Relaxed point defects in TaSr2Cu3O6 (P63/mcm)

Each is one defect in a periodic cell, named by the atoms that it adds and removes. Nearby atoms may have rearranged, and its site needn't be the most stable one. Unless it was free, the lattice is the bulk crystal's, which may come from another functional.

O in place of one Sr atom (Cu18O37Sr11Ta6, charge -2), loosely relaxed in r2SCAN:
72
Lattice="9.3113 5.3759 0 0 10.7518 0 0 0 11.5034" pbc="T T T"
Ta 3.254 5.412 0.006
Ta 0.028 10.565 0.001
Sr 6.473 7.238 0.094
Ta 6.086 10.854 0.097
Sr 6.247 14.264 0.115
O 8.54 14.389 1.036
O 5.021 5.452 1.057
O 2.358 6.872 1.067
O 5.276 9.311 1.077
O 1.742 10.619 1.062
O 5.057 12.274 1.07
O 2.529 4.036 1.158
O 8.525 6.501 1.159
O 7.542 11.401 1.301
Cu 8.539 14.542 2.84
Cu 2.448 3.971 2.938
Cu 4.865 5.395 2.852
Cu 8.52 6.619 2.934
Cu 2.367 6.857 2.879
Cu 5.3 9.376 2.883
Cu 1.719 10.611 2.876
Cu 5.216 12.247 2.873
Cu 7.684 11.071 3.022
O 2.294 3.865 4.741
O 4.82 5.366 4.672
O 8.475 6.838 4.728
O 2.317 6.863 4.706
O 5.31 9.291 4.697
O 1.737 10.69 4.702
O 5.343 12.223 4.687
O 8.495 14.634 4.666
O 7.964 10.746 4.769
Sr 0.036 3.564 5.738
Sr 6.227 7.142 5.701
Ta 0.021 10.714 5.744
Ta 6.206 10.759 5.722
Sr 6.23 14.334 5.702
Ta 3.146 5.369 5.759
Sr 0.035 7.161 5.759
Sr 3.127 12.525 5.783
Sr 3.123 8.944 5.855
O 7.086 9.224 6.697
O 0.884 1.459 6.767
O 4.015 3.902 6.82
O 7.627 5.335 6.809
O 1.416 5.371 6.77
O 4.007 6.813 6.841
O 0.848 9.26 6.837
O 7.052 12.247 6.777
O 4.555 10.752 6.853
Cu 6.791 9.373 8.453
Cu 0.867 1.251 8.564
Cu 4.071 3.945 8.642
Cu 7.641 5.267 8.635
Cu 1.61 5.433 8.57
Cu 6.964 12.197 8.59
Cu 4.097 6.803 8.667
Cu 0.818 9.172 8.656
Cu 4.476 10.841 8.676
O 6.438 9.282 10.201
O 0.864 1.114 10.338
O 1.717 5.471 10.347
O 7.615 5.249 10.448
O 6.952 12.173 10.386
O 4.077 3.905 10.45
O 4.223 6.886 10.472
O 0.835 8.996 10.451
O 4.343 10.927 10.475
O 7.618 9.498 11.139
Sr 3.138 8.932 11.365
Sr 2.846 1.921 11.489
Sr 0.029 6.837 11.456

O in place of one Sr atom (Cu18O37Sr11Ta6, charge -4), relaxed in r2SCAN:
72
Lattice="9.3113 5.3759 0 0 10.7518 0 0 0 11.5034" pbc="T T T"
Ta 3.571 5.652 0.001
Ta 0.01 10.211 0.003
Ta 5.743 11.02 0.005
Sr 6.214 3.591 0.28
O 5.274 5.749 1.068
O 2.519 6.989 1.064
O 5.096 9.452 1.074
O 1.69 10.452 1.069
O 4.812 12.456 1.066
O 8.553 14.058 1.067
O 2.889 4.294 1.234
O 8.476 6.097 1.239
O 7.262 11.095 1.235
Cu 5.022 5.598 2.846
Cu 5.066 12.307 2.845
Cu 8.547 14.364 2.845
Cu 2.458 6.984 2.869
Cu 5.139 9.396 2.878
Cu 1.716 10.508 2.874
Cu 2.612 4.127 2.976
Cu 8.471 6.43 2.979
Cu 7.547 10.938 2.977
O 2.262 3.893 4.747
O 4.819 5.418 4.662
O 2.311 6.903 4.702
O 8.452 6.854 4.749
O 5.292 9.302 4.71
O 1.718 10.686 4.706
O 7.918 10.762 4.749
O 5.325 12.216 4.66
O 8.491 14.632 4.661
Sr 6.208 3.586 5.641
Sr 3.102 1.798 5.742
Ta 3.14 5.399 5.747
Sr 0.003 7.159 5.735
Sr 6.221 7.176 5.747
Sr 0.003 3.587 5.761
Ta 0.004 10.716 5.751
Ta 6.176 10.775 5.752
Sr 3.106 8.966 5.876
O 0.875 1.473 6.755
O 4.017 3.927 6.798
O 7.6 5.315 6.797
O 1.398 5.398 6.752
O 3.999 6.838 6.839
O 0.818 9.247 6.838
O 7.051 9.268 6.757
O 4.5 10.801 6.843
O 7.014 12.271 6.8
Cu 0.858 1.043 8.524
Cu 1.772 5.601 8.521
Cu 6.691 9.495 8.526
Cu 4.157 4.018 8.631
Cu 7.615 5.149 8.63
Cu 6.861 12.343 8.634
Cu 4.263 6.92 8.653
Cu 0.76 8.973 8.653
Cu 4.295 10.988 8.658
O 0.86 0.706 10.264
O 2.067 5.77 10.259
O 6.395 9.66 10.265
O 4.187 4.062 10.437
O 7.638 5.099 10.434
O 4.528 7.065 10.431
O 0.754 8.677 10.432
O 4.039 11.141 10.437
O 6.806 12.351 10.439
Sr 3.108 8.961 11.195
Sr 2.135 2.362 11.484
O 0.012 3.581 11.458
Sr 0.002 6.034 11.495
Sr 7.208 7.736 11.486

O in place of one Sr atom (Cu18O37Sr11Ta6, charge -3, atomic moments summing to 0.8 μB), relaxed in r2SCAN:
72
Lattice="9.3113 5.3759 0 0 10.7518 0 0 0 11.5034" pbc="T T T"
Sr 0.007 6.497 0.002
Sr 6.794 7.504 0.002
Ta 0.005 10.364 0.002
Ta 5.874 10.945 0.001
Sr 6.21 3.586 0.221
O 5.187 5.699 1.048
O 2.428 6.955 1.059
O 5.184 9.376 1.061
O 1.707 10.555 1.061
O 4.896 12.396 1.05
O 8.55 14.165 1.051
O 2.801 4.213 1.222
O 8.457 6.224 1.226
O 7.378 11.064 1.219
Cu 4.967 5.559 2.838
Cu 5.126 12.274 2.84
Cu 8.541 14.435 2.841
Cu 2.412 6.939 2.868
Cu 5.208 9.375 2.871
Cu 1.7 10.577 2.871
Cu 2.557 4.087 2.975
Cu 8.465 6.503 2.978
Cu 7.612 10.918 2.971
O 4.81 5.406 4.657
O 2.311 6.899 4.699
O 5.294 9.304 4.702
O 1.714 10.688 4.701
O 5.338 12.216 4.659
O 8.484 14.643 4.659
O 2.255 3.891 4.752
O 8.452 6.86 4.756
O 7.924 10.761 4.75
Sr 3.105 1.794 5.732
Sr 6.209 3.588 5.659
Ta 3.135 5.398 5.748
Sr 0.005 7.167 5.728
Sr 6.212 7.172 5.735
Sr 0.003 3.589 5.768
Ta 0.002 10.719 5.753
Ta 6.181 10.771 5.75
Sr 3.105 8.964 5.872
O 0.881 1.476 6.748
O 1.391 5.403 6.745
O 7.05 9.257 6.747
O 4.006 3.923 6.799
O 7.6 5.326 6.801
O 3.994 6.833 6.844
O 0.817 9.254 6.844
O 4.507 10.796 6.843
O 7.022 12.264 6.8
Cu 0.876 1.102 8.521
Cu 1.711 5.589 8.519
Cu 6.741 9.446 8.523
Cu 4.091 3.991 8.63
Cu 7.617 5.217 8.631
Cu 6.923 12.3 8.631
Cu 4.209 6.891 8.663
Cu 0.759 9.036 8.664
Cu 4.353 10.952 8.663
O 0.882 0.826 10.274
O 1.952 5.728 10.271
O 6.497 9.578 10.276
O 4.116 3.999 10.44
O 7.615 5.193 10.441
O 6.903 12.318 10.441
O 4.44 7.015 10.453
O 0.753 8.781 10.454
O 4.13 11.086 10.453
Sr 3.106 8.963 11.254
Sr 2.524 2.132 11.499
O 0.013 3.578 11.48
Ta 3.44 5.574 11.502

O in place of one Cu atom (Cu17O37Sr12Ta6, charge +1), loosely relaxed in r2SCAN:
72
Lattice="9.3113 5.3759 0 0 10.7518 0 0 0 11.5034" pbc="T T T"
Ta 6.169 10.726 0.014
Sr 6.127 3.541 0.188
Sr 3.025 8.91 0.241
Sr 9.264 8.925 0.228
O 4.75 5.443 1.043
O 8.274 6.734 1.011
O 8.462 14.622 1.01
O 2.286 3.839 1.102
O 2.115 6.715 1.075
O 5.396 9.21 1.078
O 1.53 10.781 1.142
O 7.866 10.822 1.088
O 5.259 12.148 1.105
O 1.533 9.721 2.16
Cu 8.344 6.761 2.829
Cu 9.027 14.741 2.757
Cu 2.393 3.965 2.913
Cu 4.726 5.5 2.854
Cu 2.184 6.677 2.889
Cu 5.563 9.29 2.885
Cu 7.834 10.868 2.904
Cu 5.317 12.118 2.921
O 8.453 6.868 4.636
O 8.731 14.666 4.561
O 2.401 3.907 4.723
O 4.852 5.508 4.664
O 2.233 6.84 4.692
O 5.517 9.29 4.692
O 7.954 10.897 4.714
O 5.323 12.22 4.729
O 1.807 10.975 4.782
Sr 3.149 9.039 5.489
Sr 6.31 14.39 5.511
Sr 0.052 3.631 5.592
Ta 0.175 10.837 5.658
Ta 3.18 5.431 5.775
Ta 6.255 10.795 5.792
Sr 0.063 7.226 5.937
Sr 6.286 7.203 5.909
Sr 3.16 1.854 6.001
O 7.667 5.294 6.733
O 4.137 4.034 6.838
O 1.471 5.334 6.824
O 3.941 6.964 6.805
O 0.982 9.357 6.791
O 7.192 9.371 6.847
O 7.033 12.327 6.83
O 0.768 1.599 6.867
O 4.563 10.686 6.851
Cu 7.66 5.253 8.526
Cu 1.469 5.269 8.631
Cu 3.811 6.845 8.61
Cu 0.876 9.413 8.592
Cu 6.923 12.224 8.639
Cu 0.699 1.458 8.675
Cu 4.061 4.035 8.658
Cu 7.142 9.413 8.661
Cu 4.575 10.646 8.67
O 7.475 5.257 10.344
O 1.341 5.227 10.442
O 3.787 6.859 10.426
O 0.848 9.289 10.411
O 0.792 1.476 10.509
O 3.966 3.869 10.465
O 7.104 9.3 10.472
O 4.451 10.64 10.49
O 6.933 12.243 10.454
Ta 9.131 5.343 11.348
Sr 6.107 7.167 11.318
Sr 9.27 12.501 11.33
Ta 3.041 5.33 11.486
Sr 3.072 12.507 11.468

O in place of one Cu atom (Cu17O37Sr12Ta6, charge -1), loosely relaxed in r2SCAN:
72
Lattice="9.3113 5.3759 0 0 10.7518 0 0 0 11.5034" pbc="T T T"
Sr 0.007 7.157 0.026
Ta 6.208 10.722 0.008
Sr 3.08 12.468 0.047
Sr 6.17 14.295 0.136
Sr 3.058 8.911 0.172
Sr 9.296 8.915 0.171
O 4.783 5.394 1.025
O 8.327 6.774 1.001
O 8.438 14.666 1.013
O 2.294 3.832 1.086
O 2.214 6.696 1.077
O 5.409 9.216 1.061
O 1.563 10.73 1.098
O 7.893 10.769 1.1
O 5.324 12.156 1.103
O 1.675 9.557 2.045
Cu 4.75 5.48 2.841
Cu 8.357 6.803 2.823
Cu 8.899 14.69 2.83
Cu 2.367 3.943 2.904
Cu 2.186 6.743 2.889
Cu 5.509 9.288 2.873
Cu 7.868 10.838 2.917
Cu 5.345 12.146 2.921
O 8.437 6.894 4.636
O 2.356 3.918 4.721
O 4.823 5.508 4.66
O 2.2 6.858 4.698
O 5.474 9.317 4.685
O 7.933 10.892 4.73
O 5.309 12.24 4.734
O 8.638 14.663 4.661
O 1.763 10.989 4.776
Sr 3.104 9.068 5.445
Sr 6.287 3.658 5.533
Ta 0.119 0.077 5.646
Sr 0.023 3.638 5.612
Ta 3.145 5.442 5.758
Ta 6.227 10.807 5.791
Sr 0.036 7.24 5.923
Sr 6.257 7.22 5.871
Sr 3.124 1.853 5.983
O 7.624 5.355 6.746
O 4.088 4.036 6.829
O 1.444 5.352 6.828
O 3.919 6.982 6.774
O 0.962 9.368 6.791
O 7.147 9.365 6.838
O 4.533 10.703 6.849
O 7.015 12.329 6.842
O 0.751 1.603 6.861
Cu 7.629 5.314 8.545
Cu 4.019 4 8.648
Cu 1.451 5.29 8.642
Cu 3.842 6.856 8.586
Cu 0.871 9.374 8.594
Cu 0.728 1.466 8.67
Cu 7.12 9.385 8.65
Cu 4.572 10.677 8.671
Cu 6.979 12.236 8.661
O 7.494 5.289 10.361
O 3.854 6.822 10.405
O 0.829 9.239 10.407
O 0.837 1.468 10.501
O 3.961 3.814 10.458
O 1.35 5.276 10.456
O 7.112 9.278 10.462
O 4.492 10.684 10.489
O 7.03 12.226 10.479
Ta 9.179 5.32 11.387
Sr 6.143 7.148 11.37
Ta 3.075 5.316 11.464

O in place of one Cu atom (Cu17O37Sr12Ta6, charge -3), loosely relaxed in r2SCAN:
72
Lattice="9.3113 5.3759 0 0 10.7518 0 0 0 11.5034" pbc="T T T"
Ta 3.125 5.372 0.075
Sr 6.27 7.145 0.09
Sr 0.002 7.202 0.123
Ta 6.215 10.752 0.083
Sr 3.078 12.519 0.091
O 1.727 10.678 0.839
O 8.531 6.894 0.98
O 8.401 14.685 0.975
O 2.208 3.916 1.092
O 4.844 5.305 1.089
O 2.326 6.897 1.09
O 5.299 9.287 1.076
O 7.943 10.689 1.062
O 5.411 12.276 1.079
Cu 8.459 7.106 2.832
Cu 8.309 14.504 2.827
Cu 2.232 4.008 2.915
Cu 4.812 5.273 2.912
Cu 2.399 6.816 2.912
Cu 5.401 9.321 2.904
Cu 7.872 10.622 2.884
Cu 5.572 12.288 2.907
O 0.068 10.761 3.334
O 2.24 3.947 4.729
O 4.855 5.292 4.726
O 2.382 6.88 4.725
O 8.427 7.192 4.694
O 5.312 9.306 4.72
O 7.926 10.668 4.7
O 5.445 12.273 4.726
O 8.292 14.399 4.687
O 2.007 10.683 4.896
Ta 0.115 10.752 5.231
Sr 0.035 7.145 5.644
Sr 6.273 7.165 5.678
Ta 6.23 10.751 5.728
Sr 3.122 12.539 5.723
Ta 3.161 5.374 5.778
Sr 0.022 3.597 5.959
Sr 3.106 8.972 6.013
Sr 6.302 14.339 5.976
O 7.688 5.448 6.644
O 0.879 1.486 6.673
O 0.758 9.198 6.669
O 3.945 3.89 6.868
O 1.48 5.453 6.867
O 4.066 6.787 6.868
O 7.005 9.27 6.858
O 4.573 10.829 6.863
O 7.157 12.146 6.853
Cu 0.822 1.398 8.477
Cu 7.728 5.459 8.469
Cu 0.689 9.267 8.478
Cu 3.881 3.92 8.673
Cu 1.494 5.471 8.675
Cu 4.049 6.727 8.673
Cu 6.977 9.291 8.666
Cu 4.61 10.844 8.665
Cu 7.139 12.115 8.661
O 0.883 1.48 10.315
O 7.607 5.441 10.309
O 0.767 9.204 10.318
O 3.904 3.879 10.485
O 1.433 5.444 10.492
O 4.029 6.79 10.484
O 7.007 9.258 10.477
O 4.532 10.818 10.474
O 7.12 12.177 10.473
Sr 3.083 8.967 11.31
Sr 6.262 14.356 11.321
Sr 0.005 3.557 11.357
Ta 0.055 10.75 11.476

O in place of one Cu atom (Cu17O37Sr12Ta6, charge -2, atomic moments summing to 0.9 μB), loosely relaxed in r2SCAN:
72
Lattice="9.3113 5.3759 0 0 10.7518 0 0 0 11.5034" pbc="T T T"
Sr 6.257 7.141 0.013
Ta 0.062 10.749 0.012
Ta 3.133 5.371 0.071
Sr 0.025 7.184 0.08
Ta 6.231 10.751 0.071
Sr 3.085 12.521 0.082
O 1.712 10.693 0.906
O 8.514 6.923 0.991
O 8.398 14.644 0.988
O 2.226 3.915 1.101
O 4.861 5.316 1.068
O 2.328 6.889 1.092
O 5.323 9.274 1.059
O 7.945 10.691 1.094
O 5.424 12.279 1.066
Cu 8.525 7.174 2.844
Cu 8.356 14.423 2.839
Cu 2.229 4.014 2.925
Cu 4.789 5.296 2.888
Cu 2.372 6.799 2.912
Cu 5.396 9.345 2.875
Cu 7.904 10.646 2.922
Cu 5.555 12.246 2.883
O 8.94 5.399 3.353
O 2.238 3.949 4.74
O 4.882 5.31 4.7
O 2.355 6.864 4.726
O 8.533 7.267 4.705
O 5.327 9.307 4.688
O 7.95 10.682 4.74
O 5.439 12.258 4.696
O 8.392 14.313 4.696
O 1.876 10.698 4.769
Ta 0.062 10.753 5.306
Sr 6.29 7.187 5.656
Ta 6.229 10.748 5.73
Sr 3.098 12.524 5.689
Ta 3.193 5.375 5.758
Sr 0.062 7.117 5.799
Sr 3.091 8.986 5.912
Sr 6.296 14.318 5.913
Sr 0.047 3.618 6.074
O 7.696 5.437 6.629
O 0.874 1.433 6.715
O 0.774 9.26 6.705
O 3.975 3.877 6.839
O 4.081 6.817 6.834
O 4.55 10.812 6.84
O 1.549 5.441 6.893
O 6.993 9.269 6.857
O 7.117 12.154 6.857
Cu 0.828 1.364 8.521
Cu 7.714 5.446 8.47
Cu 0.718 9.308 8.514
Cu 3.912 3.903 8.649
Cu 4.047 6.765 8.644
Cu 1.54 5.464 8.691
Cu 6.967 9.288 8.663
Cu 4.592 10.831 8.652
Cu 7.113 12.12 8.662
O 0.881 1.464 10.349
O 7.631 5.43 10.315
O 0.78 9.23 10.346
O 3.904 3.885 10.462
O 1.437 5.436 10.495
O 4.005 6.797 10.458
O 7.029 9.27 10.471
O 4.548 10.806 10.467
O 7.131 12.172 10.471
Sr 0.026 3.572 11.346
Sr 6.252 14.354 11.291
Sr 3.082 8.971 11.352

O in place of one Ta atom (Cu18O37Sr12Ta5, charge -1, atomic moments summing to 1.9 μB), loosely relaxed in r2SCAN:
72
Lattice="9.3113 5.3759 0 0 10.7518 0 0 0 11.5034" pbc="T T T"
Ta 3.088 5.447 0.007
Ta 6.179 10.823 0.027
Sr 2.896 1.79 0.137
O 8.402 5.386 0.177
Sr 0 7.372 0.202
Sr 6.28 7.202 0.329
O 2.361 6.989 1.039
O 5.344 12.352 1.021
O 8.039 14.897 0.986
O 2.133 4.061 1.078
O 4.799 5.264 1.077
O 5.276 9.401 1.068
O 2.196 10.526 1.231
O 7.819 10.881 1.156
O 8.151 8.191 1.612
Cu 7.885 9.71 2.693
Cu 2.499 6.916 2.836
Cu 5.433 12.301 2.83
Cu 8.219 15.066 2.795
Cu 2.142 4.033 2.888
Cu 4.787 5.197 2.891
Cu 5.181 9.334 2.879
Cu 1.872 10.504 2.92
Cu 8.443 7.287 3.108
O 7.873 10.491 4.466
O 5.494 12.227 4.646
O 8.34 14.719 4.579
O 2.141 3.905 4.704
O 4.848 5.221 4.716
O 2.431 6.861 4.65
O 5.27 9.196 4.696
O 1.727 10.556 4.716
O 8.535 6.802 4.82
Sr 0.01 7.067 5.249
Sr 3.135 12.483 5.498
Ta 6.26 10.669 5.644
Ta 3.115 5.329 5.736
Sr 6.233 7.074 5.714
Ta 0.031 10.63 5.787
Sr 3.128 8.882 6.002
Sr 6.249 14.244 5.974
Sr 0.044 3.516 6.057
O 0.723 8.994 6.659
O 4.57 10.814 6.744
O 7.263 12.043 6.716
O 1.018 1.286 6.787
O 3.873 3.779 6.773
O 1.396 5.497 6.762
O 4.042 6.713 6.85
O 7.013 9.193 6.79
O 7.711 5.311 6.941
Cu 0.772 8.91 8.476
Cu 0.95 1.483 8.594
Cu 3.732 3.871 8.587
Cu 1.455 5.658 8.59
Cu 6.901 9.295 8.612
Cu 4.62 10.926 8.569
Cu 7.249 12.053 8.57
Cu 4.071 6.701 8.671
Cu 8.035 5.311 8.771
O 1.01 8.773 10.179
O 0.979 1.906 10.279
O 3.747 3.92 10.394
O 1.435 5.634 10.417
O 6.899 9.291 10.431
O 4.531 10.982 10.379
O 7.168 12.19 10.395
O 7.467 5.419 10.531
O 4.167 6.799 10.478
Sr 5.995 3.514 11.158
Sr 3.136 9.015 11.15
Sr 9.289 9.165 11.186

O in place of one Ta atom (Cu18O37Sr12Ta5, charge -3, atomic moments summing to 2 μB), loosely relaxed in r2SCAN:
72
Lattice="9.3113 5.3759 0 0 10.7518 0 0 0 11.5034" pbc="T T T"
Ta 6.148 10.851 0.014
Sr 6.166 3.703 0.177
Sr 9.234 9.068 0.212
Sr 3.022 9.079 0.325
O 7.86 10.96 1.022
O 5.228 12.277 1.009
O 2.289 3.937 1.102
O 4.707 5.609 1.085
O 2.076 6.864 1.092
O 5.416 9.396 1.125
O 8.182 14.165 1.3
O 2.43 11.07 1.426
O 7.609 7.776 1.614
Cu 6.355 8.705 2.7
Cu 7.929 10.971 2.841
Cu 5.072 12.112 2.825
Cu 2.398 3.793 2.918
Cu 4.72 5.563 2.888
Cu 2.051 6.651 2.881
Cu 8.457 14.268 2.998
Cu 8.15 7.037 3.128
Cu 2.059 11.075 3.106
O 5.586 9.1 4.461
O 4.832 5.429 4.701
O 2.136 6.622 4.696
O 7.991 10.724 4.663
O 5.185 12.024 4.657
O 2.398 3.692 4.759
O 8.666 14.453 4.787
O 8.472 6.656 4.854
O 1.734 10.885 4.876
Sr 3.148 8.845 5.3
Sr 6.239 14.205 5.378
Ta 6.218 10.604 5.595
Sr 0.063 3.422 5.688
Ta 3.138 5.265 5.77
Ta 0.06 10.57 5.9
Sr 0.013 7.019 6.022
Sr 6.236 7.041 6.042
Sr 3.152 12.405 6.201
O 1.107 9.098 6.744
O 4.562 10.384 6.73
O 6.922 12.156 6.706
O 4.151 3.883 6.817
O 7.571 5.046 6.773
O 3.851 6.853 6.773
O 7.165 9.233 6.76
O 1.459 5.128 6.86
O 0.729 1.253 7.106
Cu 6.852 12.213 8.534
Cu 4.098 4.066 8.638
Cu 7.4 5.18 8.575
Cu 3.729 6.928 8.6
Cu 1.218 9.188 8.556
Cu 7.129 9.405 8.585
Cu 4.564 10.428 8.576
Cu 1.453 5.253 8.678
Cu 0.388 0.843 8.954
O 1.055 2.518 9.742
O 7.053 5.362 10.256
O 1.258 9.188 10.28
O 6.885 12.337 10.338
O 3.918 4.048 10.439
O 3.791 6.958 10.422
O 7.107 9.423 10.394
O 4.489 10.665 10.378
O 1.312 5.422 10.477
O 0.555 1.5 10.736
Sr 6.143 7.264 11.217
Sr 9.234 12.8 11.244
Sr 3.006 1.816 11.258
Ta 3.021 5.469 11.497

O in place of one Ta atom (Cu18O37Sr12Ta5, charge -5), loosely relaxed in r2SCAN:
72
Lattice="9.3113 5.3759 0 0 10.7518 0 0 0 11.5034" pbc="T T T"
Ta 6.258 10.888 0.037
Sr 6.33 3.713 0.236
Sr 0.059 3.655 0.292
Sr 3.127 9.084 0.276
O 5.477 9.381 1.031
O 7.97 10.959 1.036
O 2.456 3.966 1.123
O 4.85 5.588 1.13
O 2.227 6.863 1.139
O 5.437 12.279 1.065
O 8.454 14.256 1.211
O 7.829 7.771 1.531
O 2.98 11.092 1.597
Cu 5.654 9.11 2.836
Cu 7.917 10.893 2.846
Cu 4.423 11.648 2.804
Cu 2.434 3.844 2.918
Cu 4.751 5.566 2.929
Cu 2.092 6.682 2.928
Cu 8.509 14.252 2.936
Cu 7.962 7.123 3.119
Cu 2.078 10.878 3.081
O 5.188 11.977 4.541
O 2.298 3.707 4.737
O 4.713 5.424 4.749
O 5.412 9.016 4.684
O 7.885 10.736 4.672
O 8.478 14.356 4.743
O 2.04 6.616 4.754
O 8.203 6.588 4.82
O 1.523 10.661 4.757
Sr 6.108 14.177 5.332
Sr 3.016 8.802 5.48
Sr 9.236 8.777 5.495
Ta 6.126 10.626 5.619
Ta 3.031 5.238 5.838
Ta 9.158 15.9 5.793
Sr 3.019 12.366 5.925
Sr 6.135 7.03 6.128
Sr 9.202 12.381 6.069
O 4.437 10.489 6.737
O 6.798 12.173 6.722
O 0.657 1.333 6.773
O 4.022 3.789 6.793
O 7.433 4.978 6.757
O 1.318 5.081 6.849
O 3.745 6.798 6.848
O 0.879 9.13 6.773
O 7.116 9.248 6.76
Cu 0.9 1.875 8.439
Cu 7.131 5.102 8.53
Cu 1.247 8.965 8.523
Cu 4.161 4.043 8.615
Cu 7.178 9.422 8.582
Cu 4.548 10.574 8.575
Cu 6.841 12.255 8.552
Cu 1.465 5.208 8.677
Cu 3.711 6.928 8.678
O 1.287 2.576 10.019
O 6.952 5.349 10.224
O 1.475 8.857 10.225
O 7.003 12.367 10.345
O 4.074 4.079 10.437
O 7.245 9.461 10.379
O 4.582 10.742 10.374
O 1.49 5.418 10.476
O 3.955 6.994 10.492
O 0.85 1.494 11.007
Sr 3.205 1.886 11.312
Sr 0.045 7.315 11.261
Sr 6.331 7.297 11.307
Ta 3.182 5.484 11.501

O in place of one Ta atom (Cu18O37Sr12Ta5, charge -7), loosely relaxed in r2SCAN:
72
Lattice="9.3113 5.3759 0 0 10.7518 0 0 0 11.5034" pbc="T T T"
Sr 0.087 3.497 0.145
Sr 3.239 8.84 0.157
Sr 6.298 14.268 0.177
O 5.573 9.134 1.002
O 7.992 10.755 1.032
O 5.415 12.077 1.044
O 2.38 3.816 1.136
O 4.846 5.384 1.111
O 2.258 6.714 1.12
O 8.132 7.295 1.283
O 2.471 10.661 1.358
O 8.225 13.806 1.435
Cu 5.557 9.262 2.816
Cu 7.924 11.051 2.827
Cu 5.347 12.151 2.849
Cu 2.379 3.91 2.927
Cu 4.748 5.447 2.916
Cu 2.151 6.713 2.919
Cu 8.213 7.1 2.993
Cu 2.049 10.825 3.025
Cu 8.387 14.222 3.101
O 5.398 9.35 4.64
O 2.316 3.918 4.745
O 4.756 5.522 4.741
O 2.094 6.845 4.74
O 7.922 11.012 4.665
O 5.27 12.316 4.678
O 8.353 6.872 4.772
O 1.667 10.925 4.783
O 8.52 14.674 4.837
Sr 3.061 9.034 5.538
Sr 9.285 9.044 5.479
Sr 6.203 3.689 5.625
Ta 6.223 10.826 5.741
Sr 6.168 7.295 5.808
Sr 3.091 1.855 5.905
Ta 3.079 5.472 5.878
Ta 9.255 5.466 5.882
Sr 9.291 12.639 6.045
O 7.183 9.497 6.731
O 0.767 1.681 6.76
O 1.33 5.302 6.842
O 3.746 6.979 6.833
O 0.967 9.407 6.821
O 4.491 10.709 6.766
O 6.935 12.39 6.802
O 4.025 4.004 6.857
O 7.595 5.372 6.851
Cu 6.792 6.253 8.425
Cu 0.978 1.902 8.538
Cu 4.655 7.331 8.643
Cu 6.665 8.638 8.599
Cu 1.217 9.091 8.578
Cu 4.589 10.409 8.584
Cu 6.939 12.285 8.611
Cu 4.024 3.94 8.685
Cu 1.426 5.185 8.669
O 6.398 4.875 9.736
O 1.214 2.042 10.242
O 1.455 8.705 10.242
O 7.277 9.367 10.326
O 7.746 5.05 10.432
O 3.929 6.723 10.401
O 4.612 10.586 10.393
O 7.048 12.222 10.394
O 3.971 3.803 10.496
O 1.44 5.29 10.475
Sr 6.398 6.944 11.291
Sr 0.056 7.23 11.34
Ta 3.166 5.328 11.444
Ta 6.345 10.633 11.441
Sr 3.13 12.391 11.466

O in place of one Ta atom (Cu18O37Sr12Ta5, charge -2, atomic moments summing to 1 μB), loosely relaxed in r2SCAN:
72
Lattice="9.3113 5.3759 0 0 10.7518 0 0 0 11.5034" pbc="T T T"
Ta 3.086 5.445 0.002
Ta 6.187 10.824 0.041
Sr 2.862 1.756 0.138
O 8.387 5.379 0.178
Sr 0.004 7.399 0.175
Sr 6.294 7.199 0.309
O 2.354 6.977 1.044
O 5.339 12.354 1.019
O 8.017 14.891 0.994
O 2.14 4.06 1.08
O 4.802 5.271 1.079
O 5.301 9.388 1.064
O 2.259 10.53 1.24
O 7.821 10.903 1.151
O 8.156 8.172 1.599
Cu 7.886 9.686 2.706
Cu 2.494 6.92 2.84
Cu 5.41 12.286 2.828
Cu 8.223 15.069 2.8
Cu 2.145 4.028 2.888
Cu 4.787 5.202 2.892
Cu 5.18 9.346 2.876
Cu 1.984 10.506 2.941
Cu 8.444 7.271 3.098
O 7.87 10.495 4.472
O 5.491 12.23 4.645
O 8.332 14.713 4.585
O 2.139 3.906 4.703
O 4.844 5.218 4.719
O 2.428 6.855 4.655
O 5.273 9.196 4.699
O 1.721 10.546 4.734
O 8.524 6.798 4.817
Sr 0.002 7.068 5.246
Sr 3.12 12.471 5.471
Ta 6.258 10.671 5.642
Ta 3.111 5.325 5.747
Sr 6.234 7.068 5.721
Ta 0.043 10.632 5.794
Sr 3.12 8.885 5.998
Sr 6.253 14.248 5.982
Sr 0.038 3.513 6.055
O 0.715 8.979 6.647
O 4.564 10.816 6.741
O 7.258 12.046 6.717
O 1.014 1.303 6.779
O 3.868 3.77 6.768
O 1.39 5.494 6.758
O 7.006 9.193 6.79
O 7.704 5.312 6.941
O 4.041 6.711 6.853
Cu 0.784 8.897 8.464
Cu 0.943 1.545 8.586
Cu 3.712 3.854 8.585
Cu 1.453 5.654 8.588
Cu 6.905 9.298 8.612
Cu 4.616 10.924 8.569
Cu 7.238 12.068 8.571
Cu 4.067 6.702 8.676
Cu 8.09 5.299 8.771
O 1.014 8.782 10.172
O 0.952 1.945 10.28
O 3.746 3.919 10.392
O 1.439 5.633 10.416
O 6.906 9.299 10.427
O 4.538 10.982 10.377
O 7.164 12.201 10.393
O 7.461 5.4 10.52
O 4.167 6.8 10.482
Sr 5.984 3.509 11.159
Sr 3.119 9.035 11.183
Sr 9.286 9.181 11.193
